Relaxed surfaces of Ru3Pt (R-3m)

Miller indices refer to the conventional cell with roughly a = 2.7 Å, c = 104.5 Å. A slab's termination, or an adsorbate's site, needn't be the most stable one. Unless it was free, the lattice is the bulk crystal's, which may come from another functional.

A (0001) slab with H added as an adsorbate (HPt16Ru48), relaxed in RPBE with the first 56 atoms held:
65
Lattice="5.4992 0 0 -2.7496 4.7625 0 0 0 47.3262" pbc="T T F"
Pt 0 0 5.951
Pt 2.75 0 5.951
Pt -1.375 2.381 5.951
Pt 1.375 2.381 5.951
Ru 1.375 0.794 8.267
Ru 4.124 0.794 8.267
Ru 0 3.175 8.267
Ru 2.75 3.175 8.267
Ru 0 1.587 10.355
Ru 2.75 1.587 10.355
Ru -1.375 3.969 10.355
Ru 1.375 3.969 10.355
Ru 1.375 0.794 12.505
Ru 4.124 0.794 12.505
Ru 0 3.175 12.505
Ru 2.75 3.175 12.505
Ru 0 1.587 14.62
Ru 2.75 1.587 14.62
Ru -1.375 3.969 14.62
Ru 1.375 3.969 14.62
Pt 1.375 0.794 16.923
Pt 4.124 0.794 16.923
Pt 0 3.175 16.923
Pt 2.75 3.175 16.923
Ru 0 0 19.232
Ru 2.75 0 19.232
Ru -1.375 2.381 19.232
Ru 1.375 2.381 19.232
Ru 1.375 0.794 21.343
Ru 4.124 0.794 21.343
Ru 0 3.175 21.343
Ru 2.75 3.175 21.343
Ru 0 0 23.483
Ru 2.75 0 23.483
Ru -1.375 2.381 23.483
Ru 1.375 2.381 23.483
Ru 1.375 0.794 25.594
Ru 4.124 0.794 25.594
Ru 0 3.175 25.594
Ru 2.75 3.175 25.594
Pt 0 0 27.904
Pt 2.75 0 27.904
Pt -1.375 2.381 27.904
Pt 1.375 2.381 27.904
Ru 0 1.587 30.206
Ru 2.75 1.587 30.206
Ru -1.375 3.969 30.206
Ru 1.375 3.969 30.206
Ru 0 0 32.321
Ru 2.75 0 32.321
Ru -1.375 2.381 32.321
Ru 1.375 2.381 32.321
Ru 0 1.587 34.471
Ru 2.75 1.587 34.471
Ru -1.375 3.969 34.471
Ru 1.375 3.969 34.471
Ru 2.752 0.001 36.551
Ru 5.497 0.001 36.551
Ru 1.375 2.381 36.563
Ru 4.124 2.379 36.551
Pt 1.375 0.818 38.917
Pt 4.124 0.794 38.873
Pt 0.021 3.163 38.917
Pt 2.728 3.163 38.917
H -1.375 3.969 39.854

A (0001) slab with H added as an adsorbate (HPt16Ru48), relaxed in RPBE with the first 56 atoms held:
65
Lattice="5.4992 0 0 -2.7496 4.7625 0 0 0 47.3262" pbc="T T F"
Pt 0 0 5.951
Pt 2.75 0 5.951
Pt -1.375 2.381 5.951
Pt 1.375 2.381 5.951
Ru 1.375 0.794 8.267
Ru 4.124 0.794 8.267
Ru 0 3.175 8.267
Ru 2.75 3.175 8.267
Ru 0 1.587 10.355
Ru 2.75 1.587 10.355
Ru -1.375 3.969 10.355
Ru 1.375 3.969 10.355
Ru 1.375 0.794 12.505
Ru 4.124 0.794 12.505
Ru 0 3.175 12.505
Ru 2.75 3.175 12.505
Ru 0 1.587 14.62
Ru 2.75 1.587 14.62
Ru -1.375 3.969 14.62
Ru 1.375 3.969 14.62
Pt 1.375 0.794 16.923
Pt 4.124 0.794 16.923
Pt 0 3.175 16.923
Pt 2.75 3.175 16.923
Ru 0 0 19.232
Ru 2.75 0 19.232
Ru -1.375 2.381 19.232
Ru 1.375 2.381 19.232
Ru 1.375 0.794 21.343
Ru 4.124 0.794 21.343
Ru 0 3.175 21.343
Ru 2.75 3.175 21.343
Ru 0 0 23.483
Ru 2.75 0 23.483
Ru -1.375 2.381 23.483
Ru 1.375 2.381 23.483
Ru 1.375 0.794 25.594
Ru 4.124 0.794 25.594
Ru 0 3.175 25.594
Ru 2.75 3.175 25.594
Pt 0 0 27.904
Pt 2.75 0 27.904
Pt -1.375 2.381 27.904
Pt 1.375 2.381 27.904
Ru 0 1.587 30.206
Ru 2.75 1.587 30.206
Ru -1.375 3.969 30.206
Ru 1.375 3.969 30.206
Ru 0 0 32.321
Ru 2.75 0 32.321
Ru -1.375 2.381 32.321
Ru 1.375 2.381 32.321
Ru 0 1.587 34.471
Ru 2.75 1.587 34.471
Ru -1.375 3.969 34.471
Ru 1.375 3.969 34.471
Ru -1.375 2.381 36.544
Ru 1.375 2.405 36.565
Ru 0.02 4.751 36.565
Ru 2.729 4.751 36.565
Pt 4.124 0.794 38.878
Pt 0 3.175 38.878
Pt 2.75 3.175 38.878
Pt 1.375 0.794 38.958
H 1.375 0.794 40.532
